Relaxed structures from a DFT study of a free-standing (011) film of 8 cation layers cut from polar orthorhombic (Pca21) Hf0.5Zr0.5O2; polar axis c, Hf and Zr in alternate planes, bare, faces named by its polarization as cut

They can include metastable forms, forms that only their symmetry keeps from distorting, and reference structures, such as a clean host or a free molecule. Many lattices were held, and may come from another functional. Learned potentials proposed many of the starting structures, and made any amorphous part.

A film (8 Hf, 32 O and 8 Zr atoms), relaxed in r2SCAN+rVV10:
48
Lattice="5.2481 0 0 0.0182 7.1418 0 0 0 27" pbc="T T F"
O 2.429 1.53 6.984
O 5.228 1.539 7.046
O 2.42 5.154 6.991
O 5.232 5.146 7.058
Zr 1.279 3.331 7.375
Hf 1.288 6.924 7.4
Hf 3.842 1.548 8.518
Zr 3.841 5.135 8.516
O 2.722 3.326 8.772
O 2.707 6.932 8.822
O 5.242 3.321 8.937
O 5.233 6.93 8.938
O 4.158 1.579 10.66
O 4.192 5.105 10.669
O 1.43 1.571 10.812
O 1.473 5.107 10.785
Hf 0.402 3.351 11.023
Zr 0.434 6.904 11.022
Zr 2.918 1.563 12.295
Hf 2.947 5.114 12.292
O 1.867 3.358 12.538
O 1.917 6.895 12.508
O 4.397 3.356 12.621
O 4.433 6.893 12.628
O 3.42 1.537 14.379
O 3.402 5.143 14.371
O 0.702 1.535 14.463
O 0.672 5.14 14.491
Zr 4.901 3.33 14.705
Hf 4.889 6.92 14.707
Hf 2.168 1.541 15.977
Zr 2.153 5.131 15.978
O 1.141 3.321 16.188
O 1.115 6.927 16.214
O 3.661 3.315 16.34
O 3.645 6.93 16.331
O 2.58 1.572 18.062
O 2.607 5.105 18.061
O 5.1 1.567 18.228
O 5.134 5.104 18.177
Hf 3.981 3.346 18.48
Zr 4 6.901 18.485
Zr 1.297 1.563 19.625
Hf 1.304 5.111 19.6
O 2.609 6.889 19.941
O 0.146 3.363 20.016
O 2.595 3.354 19.952
O 0.173 6.881 20.011
